Relaxed point defects in Bi3O4I (Pna21)

Each is one defect in a periodic cell, named by the atoms that it adds and removes. Nearby atoms may have rearranged, and its site needn't be the most stable one. Unless it was free, the lattice is the bulk crystal's, which may come from another functional.

One O vacancy (Bi48I16O63, charge +2), loosely relaxed in r2SCAN+rVV10:
127
Lattice="0 8.4709 0 0 0 16.5011 19.4307 0 0" pbc="T T T"
Bi 0.71 0.91 0.01
Bi 0.718 5.146 0.01
Bi 10.42 5.432 -0.001
O 18.098 0.912 0.47
O 8.376 1.189 0.473
O 18.105 5.147 0.475
O 8.379 5.425 0.466
O 10.012 3.299 0.734
O 10.013 7.533 0.737
O 0.319 3.046 0.771
O 0.321 7.281 0.77
Bi 17.307 2.839 1.027
Bi 7.58 3.494 1.024
Bi 17.307 7.07 1.027
Bi 7.581 7.728 1.027
O 11.101 1.173 2.045
O 11.104 5.407 2.044
O 1.4 0.938 2.082
O 1.404 5.171 2.084
O 6.246 0.745 2.285
O 15.954 1.397 2.299
O 6.247 4.982 2.282
Bi 4.052 5.119 2.348
O 15.956 5.63 2.299
Bi 4.052 0.886 2.351
Bi 13.764 1.245 2.382
Bi 13.765 5.479 2.38
Bi 0.89 3.012 2.921
Bi 10.602 3.328 2.908
Bi 0.891 7.249 2.922
Bi 10.604 7.566 2.91
O 18.133 2.846 3.008
O 8.41 3.469 3.006
O 18.133 7.081 3.007
O 8.41 7.705 3.008
O 3.55 3.031 3.186
O 13.249 3.332 3.224
O 3.552 7.263 3.182
O 13.248 7.567 3.223
Bi 7.061 0.699 4.269
Bi 16.765 1.42 4.29
Bi 7.058 4.934 4.269
Bi 16.765 5.657 4.292
O 4.609 0.906 4.506
O 14.334 1.222 4.536
O 4.611 5.141 4.503
O 14.335 5.457 4.534
O 6.261 3.004 4.824
O 15.976 3.356 4.82
O 6.262 7.242 4.823
O 15.973 7.594 4.813
Bi 4.213 3.006 5.266
Bi 13.933 3.355 5.298
Bi 4.214 7.244 5.264
Bi 13.932 7.59 5.296
I 10.67 1.099 5.649
I 0.969 0.994 5.717
I 0.933 5.247 5.701
I 10.673 5.328 5.651
I 5.701 0.947 7.936
I 15.529 1.168 7.896
I 5.812 5.198 7.896
I 15.529 5.414 7.892
Bi 9.048 3.032 8.168
Bi 18.673 3.278 8.217
Bi 9.056 7.262 8.173
Bi 18.734 7.504 8.249
O 11.072 3.026 8.719
O 1.285 3.266 8.693
O 11.073 7.265 8.742
O 9.424 0.931 8.945
O 1.313 7.498 8.862
O 19.166 1.156 9.002
O 9.447 5.165 8.956
O 19.131 5.372 9.001
Bi 2.072 1.287 9.14
Bi 2.127 5.442 9.09
Bi 11.892 0.722 9.247
Bi 11.88 4.946 9.257
O 8.325 3.068 10.243
O 8.316 7.286 10.246
O 3.434 3.252 10.34
O 18.043 3.257 10.32
O 18.051 7.511 10.328
O 3.507 6.917 10.392
O 13.213 3.474 10.541
O 13.236 7.752 10.532
Bi 5.621 3.102 10.587
Bi 15.428 3.321 10.626
Bi 5.675 7.245 10.578
Bi 15.444 7.595 10.624
Bi 8.848 0.909 11.06
Bi 8.853 5.128 11.07
O 11.038 0.754 11.222
Bi 18.623 1.162 11.182
O 1.476 1.308 11.213
O 11.017 4.967 11.237
O 1.447 5.254 11.218
Bi 18.497 5.379 11.151
O 6.212 0.97 11.456
O 16.016 1.195 11.49
O 6.043 5.191 11.526
O 16.052 5.416 11.484
Bi 2.484 3.318 12.235
Bi 2.564 7.039 12.274
Bi 12.438 3.52 12.529
Bi 12.429 7.771 12.507
O 4.799 2.937 12.724
O 4.848 7.45 12.733
O 14.844 3.329 12.781
O 14.856 7.566 12.776
O 13.24 1.238 12.99
O 13.245 5.477 12.956
O 3.313 5.222 13.089
Bi 5.72 0.992 13.525
Bi 15.259 5.465 13.547
Bi 15.262 1.226 13.559
Bi 5.372 5.233 13.593
I 8.32 3.112 13.904
I 18.541 3.22 13.871
I 8.327 7.373 13.912
I 18.592 7.433 13.875
I 3.983 3.043 16.019
I 3.98 7.325 16.021
I 13.674 3.329 16.097
I 13.677 7.559 16.096
Bi 10.416 1.195 16.498

One O vacancy (Bi48I16O63, charge +1, atomic moments summing to 0.7 μB), loosely relaxed in r2SCAN+rVV10:
127
Lattice="0 8.4709 0 0 0 16.5011 19.4307 0 0" pbc="T T T"
Bi 0.715 0.904 0.005
Bi 0.719 5.141 0.007
O 18.098 0.907 0.465
O 8.391 1.215 0.487
O 18.102 5.141 0.471
O 8.383 5.446 0.473
O 10.018 3.317 0.708
O 10.015 7.552 0.706
O 0.315 3.04 0.77
O 0.313 7.276 0.77
Bi 17.31 2.833 1.021
Bi 7.584 3.503 0.978
Bi 17.31 7.067 1.019
Bi 7.581 7.746 0.972
O 11.113 1.191 2.017
O 11.108 5.428 2.016
O 1.394 0.932 2.08
O 1.396 5.166 2.083
O 6.235 0.743 2.25
Bi 4.043 0.881 2.34
O 15.951 1.397 2.294
O 6.236 4.974 2.253
Bi 4.045 5.114 2.344
O 15.95 5.633 2.291
Bi 13.756 1.248 2.373
Bi 13.756 5.485 2.371
Bi 0.892 3.008 2.921
Bi 10.598 3.344 2.871
Bi 0.891 7.244 2.922
Bi 10.594 7.577 2.871
O 18.131 2.843 3.004
O 8.404 3.466 2.964
O 18.129 7.081 3.003
O 8.4 7.702 2.96
O 3.54 3.026 3.182
O 13.248 3.337 3.217
O 3.542 7.258 3.18
O 13.245 7.572 3.217
Bi 7.06 0.696 4.232
Bi 7.059 4.931 4.234
Bi 16.759 1.421 4.285
Bi 16.757 5.66 4.284
O 4.616 0.901 4.491
O 14.328 1.226 4.529
O 4.613 5.135 4.493
O 14.328 5.462 4.528
O 6.263 3 4.779
O 15.968 3.358 4.809
O 6.263 7.235 4.776
O 15.964 7.597 4.803
Bi 4.224 3 5.26
Bi 13.925 3.359 5.291
Bi 4.224 7.241 5.258
Bi 13.922 7.594 5.29
I 10.663 1.11 5.646
I 10.665 5.347 5.646
I 0.978 0.978 5.702
I 0.922 5.242 5.691
I 5.796 5.183 7.842
I 5.761 0.934 7.857
I 15.522 1.174 7.893
I 15.523 5.418 7.888
Bi 9.025 3.038 8.222
Bi 18.686 3.276 8.225
Bi 9.035 7.271 8.219
Bi 18.747 7.491 8.264
O 11.055 3.036 8.748
O 1.301 3.257 8.674
O 11.06 7.277 8.759
O 1.324 7.49 8.876
O 9.42 0.939 9.001
O 19.166 1.149 9.002
O 9.439 5.175 8.993
O 19.146 5.361 9.023
Bi 2.152 5.442 9.15
Bi 2.078 1.295 9.18
Bi 11.839 0.745 9.292
Bi 11.849 4.969 9.269
O 8.305 3.076 10.288
O 18.052 3.254 10.325
O 8.294 7.3 10.284
O 18.048 7.497 10.333
O 3.444 3.218 10.371
O 3.52 6.891 10.418
O 13.208 3.474 10.548
Bi 5.657 3.082 10.558
Bi 15.411 3.323 10.631
Bi 5.702 7.251 10.561
Bi 15.417 7.593 10.635
O 13.21 7.755 10.564
Bi 8.801 0.908 11.144
Bi 8.84 5.139 11.148
Bi 18.61 1.165 11.182
O 1.418 1.348 11.221
Bi 18.523 5.374 11.169
O 10.989 0.746 11.276
O 11.037 4.986 11.259
O 1.464 5.236 11.268
O 6.022 0.963 11.429
O 15.968 1.193 11.482
O 6.181 5.186 11.463
O 16.038 5.416 11.488
Bi 2.561 3.283 12.298
Bi 2.649 7.023 12.339
Bi 12.408 3.54 12.531
Bi 12.397 7.766 12.538
O 4.929 3.116 12.695
O 4.953 7.287 12.701
O 14.842 3.329 12.784
O 14.86 7.561 12.788
O 13.215 1.233 13.015
O 13.241 5.479 12.985
O 3.371 5.2 13.149
Bi 5.294 0.969 13.498
Bi 5.489 5.18 13.533
Bi 15.241 1.226 13.556
Bi 15.261 5.461 13.55
I 8.572 3.142 13.895
I 18.547 3.198 13.888
I 8.569 7.368 13.899
I 18.605 7.424 13.882
I 3.935 3.059 16.068
I 13.681 3.33 16.101
I 3.911 7.298 16.054
I 13.678 7.562 16.101
Bi 10.415 1.216 16.459
Bi 10.41 5.452 16.455

One I vacancy (Bi48I15O64, charge +1), loosely relaxed in r2SCAN+rVV10:
127
Lattice="0 8.4709 0 0 0 16.5011 19.4307 0 0" pbc="T T T"
O 18.112 0.887 0.503
O 8.387 1.204 0.472
O 18.092 5.123 0.464
O 8.389 5.441 0.471
O 0.333 3.032 0.747
O 10.014 3.309 0.715
O 0.333 7.244 0.741
O 10.014 7.546 0.718
Bi 17.278 2.808 0.996
Bi 7.597 3.493 0.963
Bi 17.277 7.043 0.996
Bi 7.595 7.728 0.97
O 11.122 1.187 2.023
O 1.366 5.134 2.041
O 11.115 5.421 2.025
O 1.383 0.915 2.079
O 6.234 0.724 2.271
O 15.938 1.394 2.279
O 6.245 4.968 2.254
Bi 4.061 5.091 2.345
O 15.937 5.629 2.268
Bi 4.044 0.854 2.359
Bi 13.725 1.25 2.354
Bi 13.733 5.486 2.358
Bi 0.874 3.023 2.86
Bi 10.595 3.335 2.874
Bi 0.884 7.194 2.863
Bi 10.602 7.57 2.876
O 18.121 2.868 2.97
O 8.393 3.449 2.96
O 18.132 7.061 2.968
O 8.4 7.691 2.965
O 3.534 3.007 3.204
O 13.226 3.337 3.213
O 3.537 7.221 3.205
O 13.231 7.578 3.211
Bi 7.083 0.673 4.236
Bi 7.074 4.908 4.233
Bi 16.71 1.417 4.269
Bi 16.742 5.648 4.261
O 4.572 0.874 4.519
O 14.343 1.233 4.516
O 4.643 5.107 4.506
O 14.324 5.467 4.516
O 6.265 2.968 4.767
O 15.949 3.367 4.766
O 6.272 7.215 4.768
O 15.961 7.606 4.756
Bi 4.244 2.994 5.275
Bi 13.912 3.37 5.283
Bi 4.249 7.195 5.277
Bi 13.925 7.595 5.281
I 10.671 1.11 5.636
I 10.664 5.346 5.637
I 0.921 5.246 5.67
I 5.777 0.904 7.85
I 15.498 1.212 7.859
I 5.749 5.135 7.85
I 15.51 5.452 7.85
Bi 9.01 3.023 8.216
Bi 9.011 7.26 8.215
Bi 18.704 3.349 8.263
Bi 18.7 7.551 8.259
O 1.339 7.575 8.635
O 11.045 3.029 8.724
O 1.34 3.309 8.655
O 11.046 7.264 8.721
O 9.415 0.923 8.979
O 19.119 1.194 8.987
O 9.412 5.158 8.978
O 19.126 5.436 9.018
Bi 11.837 0.734 9.238
Bi 11.837 4.97 9.238
Bi 2.13 5.658 9.249
Bi 2.139 1.416 9.29
O 8.31 3.05 10.285
O 18.056 3.314 10.328
O 8.314 7.286 10.285
O 18.052 7.536 10.318
O 3.475 2.843 10.539
O 13.194 3.508 10.524
O 3.476 7.092 10.518
O 13.192 7.738 10.524
Bi 5.682 2.991 10.613
Bi 15.381 3.376 10.624
Bi 5.682 7.228 10.607
Bi 15.379 7.608 10.624
Bi 8.83 0.899 11.137
Bi 8.83 5.135 11.137
O 11.029 0.773 11.226
Bi 18.535 1.235 11.163
O 1.294 1.4 11.249
O 11.028 5.01 11.225
Bi 18.547 5.469 11.191
O 1.303 5.645 11.232
O 6.188 0.899 11.456
O 15.898 1.232 11.463
O 6.189 5.134 11.454
O 15.903 5.468 11.467
Bi 2.687 2.825 12.543
Bi 12.372 3.558 12.508
Bi 2.681 7.056 12.52
Bi 12.372 7.793 12.509
O 5.104 3.012 12.77
O 14.81 3.359 12.773
O 5.103 7.247 12.762
O 14.811 7.593 12.773
O 3.47 0.876 13.033
O 13.169 1.258 13.038
O 3.47 5.11 13.026
O 13.17 5.494 13.04
Bi 5.509 0.877 13.531
Bi 15.204 1.255 13.539
Bi 5.509 5.118 13.529
Bi 15.205 5.49 13.541
I 8.762 3.128 13.899
I 18.498 3.209 13.929
I 8.763 7.364 13.9
I 18.505 7.463 13.93
I 3.921 3.016 16.108
I 13.673 3.328 16.121
I 3.917 7.249 16.106
I 13.674 7.566 16.121
Bi 0.689 5.121 16.436
Bi 0.714 0.882 16.489
Bi 10.418 1.208 16.452
Bi 10.42 5.446 16.453

One I vacancy (Bi48I15O64, charge -1), loosely relaxed in r2SCAN+rVV10:
127
Lattice="0 8.4709 0 0 0 16.5011 19.4307 0 0" pbc="T T T"
Bi 0.735 5.155 0.09
O 18.046 0.95 0.283
O 8.371 1.165 0.469
O 0.182 3.047 0.542
O 18.116 5.204 0.538
O 8.368 5.394 0.502
O 10.03 3.268 0.746
O 0.212 7.378 0.721
O 10.002 7.504 0.752
Bi 17.435 2.923 0.963
Bi 7.555 3.469 1.032
Bi 17.339 7.196 0.963
Bi 7.596 7.704 1.028
O 1.459 0.949 1.951
O 11.081 1.143 2.054
O 1.479 5.369 2.087
O 11.093 5.384 2.054
O 6.27 0.714 2.314
O 15.98 1.203 2.274
O 6.201 4.861 2.3
O 15.943 5.656 2.255
Bi 4.068 0.847 2.397
Bi 13.819 1.187 2.37
Bi 3.926 5.055 2.406
Bi 13.783 5.445 2.358
Bi 10.616 3.291 2.894
Bi 0.875 7.381 2.901
Bi 10.615 7.535 2.902
O 18.185 2.653 2.956
O 8.42 3.423 3
O 18.08 7.231 2.984
O 8.417 7.672 3.018
O 13.289 3.305 3.195
O 3.565 7.236 3.248
O 13.259 7.528 3.209
O 3.584 2.958 3.281
Bi 0.937 2.623 3.376
Bi 16.879 1.35 4.223
Bi 16.784 5.674 4.21
Bi 7.073 0.657 4.302
Bi 7.055 4.893 4.256
O 14.294 1.176 4.527
O 14.37 5.434 4.509
O 4.66 0.857 4.564
O 4.602 5.091 4.562
O 16.026 3.303 4.719
O 6.285 7.184 4.839
O 6.301 2.968 4.886
O 15.991 7.565 4.862
Bi 4.249 2.953 5.338
Bi 14.003 3.308 5.256
Bi 4.24 7.189 5.308
Bi 13.94 7.56 5.288
I 0.98 5.29 5.63
I 10.631 1.071 5.675
I 10.664 5.306 5.671
I 5.803 0.886 7.903
I 15.47 1.234 7.883
I 5.76 5.132 7.908
I 15.514 5.453 7.872
Bi 18.743 3.393 8.119
Bi 18.731 7.616 8.121
Bi 8.998 3.016 8.233
Bi 9.001 7.253 8.233
O 1.353 7.623 8.597
O 11.03 3.025 8.748
O 1.349 3.371 8.655
O 11.033 7.26 8.749
O 19.157 1.247 8.865
O 19.152 5.492 8.891
O 9.402 0.916 8.999
O 9.398 5.151 8.995
Bi 2.125 1.441 9.21
Bi 11.825 4.966 9.249
Bi 2.113 5.683 9.181
Bi 11.824 0.734 9.253
O 18.028 3.359 10.176
O 18.025 7.596 10.17
O 8.308 3.041 10.307
O 8.311 7.278 10.307
O 3.473 2.837 10.529
O 13.184 3.516 10.525
O 3.467 7.1 10.515
O 13.181 7.753 10.533
Bi 5.671 2.984 10.644
Bi 15.378 3.402 10.612
Bi 5.667 7.222 10.639
Bi 15.373 7.639 10.614
Bi 18.513 1.284 11.042
Bi 18.515 5.513 11.057
O 11.011 0.778 11.241
Bi 8.818 0.892 11.158
O 1.282 1.401 11.177
O 11.012 5.011 11.234
Bi 8.818 5.128 11.156
O 1.279 5.659 11.166
O 6.17 0.889 11.491
O 15.889 1.261 11.454
O 6.171 5.125 11.49
O 15.884 5.499 11.454
Bi 2.64 2.805 12.509
Bi 12.386 3.568 12.522
Bi 2.628 7.039 12.493
Bi 12.385 7.806 12.53
O 5.062 3 12.787
O 14.793 3.388 12.767
O 5.062 7.237 12.782
O 14.797 7.624 12.771
O 3.422 0.865 13.036
O 13.175 1.284 13.015
O 3.425 5.1 13.012
O 13.172 5.52 13.009
Bi 15.213 1.287 13.534
Bi 15.207 5.518 13.532
Bi 5.458 0.866 13.564
Bi 5.456 5.109 13.559
I 18.407 3.324 13.727
I 18.437 7.535 13.76
I 8.737 3.115 13.9
I 8.721 7.353 13.903
I 3.967 3.003 16.124
I 13.636 3.323 16.075
I 4.04 7.249 16.133
I 13.594 7.544 16.079
Bi 0.688 0.991 16.399
Bi 10.412 1.17 16.486
Bi 10.405 5.397 16.493

One Bi vacancy (Bi47I16O64, charge -3), loosely relaxed in r2SCAN+rVV10:
127
Lattice="0 8.4709 0 0 0 16.5011 19.4307 0 0" pbc="T T T"
O 8.373 1.101 0.304
O 18.117 0.93 0.384
O 18.12 5.164 0.424
O 8.301 5.33 0.46
O 0.319 3.064 0.716
O 10.045 3.195 0.744
O 0.327 7.295 0.718
O 10.118 7.465 0.706
Bi 17.361 2.87 0.958
Bi 17.361 7.117 0.964
Bi 7.465 3.409 1.128
Bi 7.362 7.891 1.161
O 1.309 0.955 2.049
O 11.095 1.106 2.047
O 1.41 5.191 2.027
O 11.064 5.329 2.046
O 6.466 1.049 2.249
O 15.939 1.373 2.211
O 15.926 5.629 2.208
Bi 13.756 1.204 2.325
O 6.243 4.908 2.318
Bi 13.751 5.448 2.322
Bi 3.988 5.124 2.407
Bi 10.544 7.481 2.847
Bi 0.984 2.999 2.899
Bi 10.563 3.262 2.875
Bi 1.002 7.331 2.895
O 18.095 2.855 2.956
O 8.421 3.432 3.037
O 18.103 7.099 2.956
O 8.421 7.619 2.978
O 13.3 3.296 3.158
O 13.313 7.536 3.157
O 3.281 3.237 3.323
O 3.282 7.074 3.28
Bi 16.801 1.43 4.176
Bi 16.812 5.669 4.167
Bi 6.879 0.896 4.298
Bi 6.963 5.061 4.312
O 14.331 1.186 4.472
O 14.315 5.422 4.471
O 4.683 5.152 4.556
O 6.162 7.269 4.582
O 4.696 0.955 4.697
O 15.993 3.323 4.799
O 15.998 7.554 4.809
O 6.225 3.07 4.871
Bi 13.944 3.322 5.23
Bi 4.156 7.346 5.196
Bi 13.947 7.554 5.232
Bi 4.142 2.992 5.268
I 0.882 1.062 5.7
I 10.762 1.056 5.73
I 0.789 5.304 5.708
I 10.738 5.292 5.731
I 15.506 1.201 7.854
I 15.508 5.436 7.854
I 5.845 0.901 8.025
I 5.826 5.161 7.952
Bi 9.017 3.007 8.202
Bi 18.751 3.352 8.2
Bi 9.02 7.243 8.203
Bi 18.749 7.579 8.2
O 11.04 3.014 8.767
O 1.347 3.35 8.752
O 11.043 7.248 8.764
O 1.345 7.582 8.751
O 9.439 0.906 8.973
O 19.144 1.211 8.977
O 9.431 5.141 8.972
O 19.136 5.447 8.983
Bi 11.83 0.737 9.218
Bi 11.831 4.971 9.221
Bi 2.149 1.421 9.269
Bi 2.152 5.658 9.268
O 8.325 3.029 10.275
O 18.031 3.321 10.274
O 8.327 7.266 10.274
O 18.031 7.556 10.273
O 13.204 3.494 10.502
O 13.204 7.728 10.503
O 3.498 2.843 10.563
Bi 15.401 3.37 10.585
O 3.497 7.084 10.56
Bi 15.401 7.607 10.585
Bi 5.705 2.976 10.684
Bi 5.703 7.21 10.682
Bi 8.833 0.883 11.138
Bi 18.546 1.243 11.123
Bi 8.831 5.12 11.141
Bi 18.546 5.478 11.129
O 11.044 0.775 11.222
O 1.306 1.393 11.238
O 11.045 5.012 11.223
O 1.306 5.628 11.236
O 15.903 1.229 11.433
O 15.905 5.465 11.432
O 6.224 0.886 11.551
O 6.231 5.12 11.552
Bi 12.394 3.554 12.489
Bi 12.392 7.787 12.488
Bi 2.69 2.819 12.561
Bi 2.692 7.054 12.561
O 14.827 3.356 12.741
O 14.83 7.592 12.74
O 5.096 2.991 12.832
O 5.092 7.229 12.83
O 3.48 0.856 12.99
O 13.193 1.254 13.004
O 3.484 5.088 12.976
O 13.196 5.492 12.999
Bi 15.226 1.253 13.519
Bi 15.228 5.489 13.517
Bi 5.484 0.86 13.621
Bi 5.481 5.095 13.623
I 8.782 3.084 13.829
I 8.776 7.317 13.829
I 18.455 3.249 13.851
I 18.46 7.484 13.853
I 13.718 3.314 16.036
I 3.836 7.293 16.037
I 13.752 7.543 16.028
I 3.891 2.985 16.071
Bi 0.765 0.929 16.486
Bi 10.426 1.103 16.469
Bi 0.752 5.164 16.482
Bi 10.306 5.348 16.481

One Bi vacancy (Bi47I16O64, charge -2, atomic moments summing to 0.8 μB), loosely relaxed in r2SCAN+rVV10:
127
Lattice="0 8.4709 0 0 0 16.5011 19.4307 0 0" pbc="T T T"
O 8.385 1.13 0.288
O 18.119 0.92 0.393
O 18.15 5.15 0.467
O 8.286 5.344 0.481
O 0.336 3.06 0.721
O 10.007 3.217 0.74
O 0.344 7.278 0.719
O 10.082 7.493 0.711
Bi 17.343 2.852 0.962
Bi 17.349 7.091 0.969
Bi 7.497 3.366 1.062
Bi 7.407 7.881 1.126
O 11.095 1.134 2.045
O 1.519 5.183 2.007
O 11.059 5.348 2.043
O 1.281 0.938 2.063
O 6.476 1.032 2.215
O 15.939 1.386 2.216
O 15.931 5.632 2.213
Bi 13.743 1.221 2.324
O 6.16 4.894 2.266
Bi 13.74 5.462 2.322
Bi 3.968 5.106 2.425
Bi 0.949 2.976 2.892
Bi 10.544 3.29 2.879
Bi 0.972 7.323 2.88
Bi 10.545 7.508 2.859
O 18.105 2.848 2.953
O 8.377 3.467 3.009
O 18.125 7.09 2.953
O 8.419 7.636 2.98
O 13.259 3.309 3.17
O 3.314 7.039 3.204
O 13.295 7.549 3.16
O 3.308 3.233 3.261
Bi 16.778 1.428 4.193
Bi 16.79 5.662 4.187
Bi 6.885 0.875 4.256
Bi 6.95 5.039 4.273
O 14.332 1.202 4.474
O 4.657 5.139 4.544
O 14.318 5.435 4.473
O 4.675 0.944 4.645
O 6.153 7.256 4.552
O 15.977 3.339 4.773
O 15.986 7.569 4.781
O 6.219 3.063 4.852
Bi 13.931 3.336 5.235
Bi 4.166 7.345 5.173
Bi 13.938 7.569 5.233
Bi 4.151 2.969 5.254
I 0.892 1.042 5.692
I 10.745 1.078 5.71
I 0.806 5.285 5.696
I 10.702 5.299 5.707
I 15.521 1.207 7.842
I 15.526 5.441 7.839
I 5.799 5.168 7.946
I 5.817 0.906 8.013
Bi 9.017 3.008 8.203
Bi 18.754 3.349 8.216
Bi 9.02 7.246 8.203
Bi 18.75 7.577 8.215
O 1.351 7.58 8.75
O 11.044 3.016 8.756
O 1.353 3.347 8.754
O 11.048 7.25 8.751
O 9.439 0.908 8.974
O 19.151 1.209 8.993
O 9.431 5.144 8.973
O 19.143 5.445 8.996
Bi 11.837 0.735 9.218
Bi 11.837 4.969 9.221
Bi 2.15 1.416 9.277
Bi 2.151 5.654 9.275
O 8.325 3.031 10.278
O 18.04 3.319 10.289
O 8.328 7.269 10.276
O 18.038 7.555 10.289
O 13.206 3.495 10.501
O 13.205 7.73 10.501
O 3.502 2.836 10.582
Bi 15.402 3.37 10.581
O 3.5 7.082 10.575
Bi 15.401 7.607 10.581
Bi 5.706 2.977 10.686
Bi 5.706 7.212 10.683
Bi 8.843 0.883 11.137
Bi 18.551 1.242 11.139
Bi 8.841 5.121 11.14
Bi 18.548 5.477 11.143
O 11.047 0.775 11.22
O 11.047 5.012 11.22
O 1.316 1.388 11.254
O 1.313 5.628 11.251
O 15.91 1.229 11.43
O 15.911 5.464 11.428
O 6.211 0.889 11.553
O 6.218 5.122 11.551
Bi 12.396 3.552 12.489
Bi 12.395 7.786 12.488
Bi 2.689 2.81 12.571
Bi 2.691 7.044 12.567
O 14.83 3.355 12.738
O 14.833 7.591 12.738
O 5.099 2.991 12.846
O 5.095 7.234 12.841
O 13.196 1.253 13.005
O 3.483 5.089 13.021
O 13.199 5.491 12.997
O 3.472 0.861 13.08
Bi 15.23 1.252 13.514
Bi 15.231 5.488 13.512
Bi 5.504 0.862 13.621
Bi 5.495 5.099 13.624
I 8.775 3.089 13.834
I 8.767 7.319 13.832
I 18.477 3.247 13.866
I 18.481 7.476 13.866
I 13.711 3.32 16.045
I 13.735 7.548 16.042
I 3.926 3.016 16.191
I 3.905 7.248 16.155
Bi 0.759 0.92 16.486
Bi 10.442 1.127 16.464
Bi 0.767 5.15 16.467
Bi 10.291 5.378 16.482

One interstitial O atom (Bi48I16O65, charge -2), loosely relaxed in r2SCAN+rVV10:
129
Lattice="0 8.4709 0 0 0 16.5011 19.4307 0 0" pbc="T T T"
Bi 10.318 1.13 0.047
O 18.061 5.196 0.404
O 8.428 5.341 0.423
O 18.059 0.941 0.462
O 8.341 1.149 0.704
O 0.227 3.088 0.727
O 10.222 3.254 0.745
O 0.321 7.312 0.739
O 10.066 7.462 0.796
Bi 17.287 2.896 0.98
Bi 7.42 3.367 1.003
Bi 17.332 7.115 1.045
Bi 7.528 7.43 1.099
O 1.347 1.008 2.038
O 1.394 5.177 2.006
O 11.092 1.12 2.102
O 5.458 3.004 2.062
O 11.13 5.367 2.094
O 6.425 5.468 2.223
O 6.186 0.314 2.333
Bi 4.189 1.196 2.277
Bi 13.732 1.22 2.349
O 15.915 1.404 2.255
Bi 4.246 4.895 2.274
O 15.955 5.611 2.285
Bi 13.758 5.448 2.362
Bi 0.876 3.07 2.913
Bi 10.557 3.283 2.884
O 8.358 3.475 2.925
Bi 1.049 7.269 2.865
Bi 10.604 7.497 2.924
O 18.031 2.933 2.988
O 18.184 7.03 3.005
O 3.489 7.249 3.129
O 8.432 7.491 3.067
O 13.233 3.306 3.2
O 13.296 7.543 3.185
O 3.236 3.078 3.408
Bi 7.054 0.668 4.223
Bi 16.764 1.459 4.222
Bi 7.119 5.04 4.25
Bi 16.831 5.659 4.238
O 4.75 5.12 4.441
O 4.688 0.979 4.469
O 14.315 1.206 4.501
O 14.29 5.429 4.512
O 15.956 3.349 4.838
O 15.992 7.568 4.786
O 6.36 3.059 4.905
O 6.294 7.268 4.95
Bi 4.186 7.261 5.123
Bi 4.304 3.042 5.33
Bi 13.906 3.337 5.274
Bi 13.951 7.564 5.262
I 0.896 1.059 5.645
I 10.672 1.054 5.733
I 0.928 5.306 5.668
I 10.673 5.291 5.736
I 5.804 0.914 7.895
I 15.474 1.199 7.862
I 5.787 5.167 7.901
I 15.466 5.439 7.863
Bi 9.008 3.014 8.227
Bi 18.72 3.342 8.175
Bi 9.007 7.25 8.232
Bi 18.716 7.581 8.166
O 1.315 3.343 8.715
O 1.317 7.579 8.689
O 11.037 3.02 8.767
O 11.034 7.253 8.776
O 19.109 1.207 8.933
O 19.114 5.445 8.937
O 9.414 0.913 9.003
O 9.41 5.149 9.005
Bi 2.13 1.405 9.194
Bi 2.118 5.648 9.199
Bi 11.826 0.732 9.258
Bi 11.828 4.966 9.26
O 18.019 3.318 10.245
O 18.019 7.554 10.243
O 8.32 3.04 10.304
O 8.312 7.274 10.307
O 3.496 2.829 10.458
O 13.19 3.493 10.533
O 3.48 7.09 10.477
O 13.188 7.728 10.533
Bi 5.688 2.981 10.591
Bi 15.389 3.369 10.611
Bi 5.687 7.223 10.593
Bi 15.385 7.605 10.61
Bi 18.539 1.231 11.09
Bi 18.53 5.477 11.092
Bi 8.822 0.893 11.165
O 1.299 1.352 11.17
Bi 8.82 5.125 11.161
O 1.289 5.638 11.178
O 11.03 0.773 11.252
O 11.028 5.003 11.251
O 15.896 1.228 11.447
O 15.898 5.464 11.448
O 6.209 0.896 11.458
O 6.21 5.138 11.456
Bi 2.668 2.822 12.455
Bi 12.387 3.551 12.523
Bi 2.657 7.065 12.461
Bi 12.389 7.79 12.524
O 5.079 3.008 12.739
O 5.098 7.245 12.743
O 14.822 3.356 12.763
O 14.816 7.591 12.765
O 3.461 0.864 12.918
O 3.465 5.116 12.907
O 13.191 1.258 13.026
O 13.187 5.49 13.032
Bi 5.469 0.869 13.521
Bi 15.228 1.253 13.534
Bi 5.471 5.116 13.514
Bi 15.226 5.488 13.536
I 18.467 3.245 13.835
I 18.452 7.485 13.842
I 8.752 3.094 13.882
I 8.75 7.352 13.89
I 3.56 3.055 15.822
I 3.97 7.27 16.046
I 13.771 3.305 16.08
I 13.729 7.555 16.091
Bi 0.677 0.957 16.486
Bi 0.69 5.172 16.46
Bi 10.448 5.367 16.499
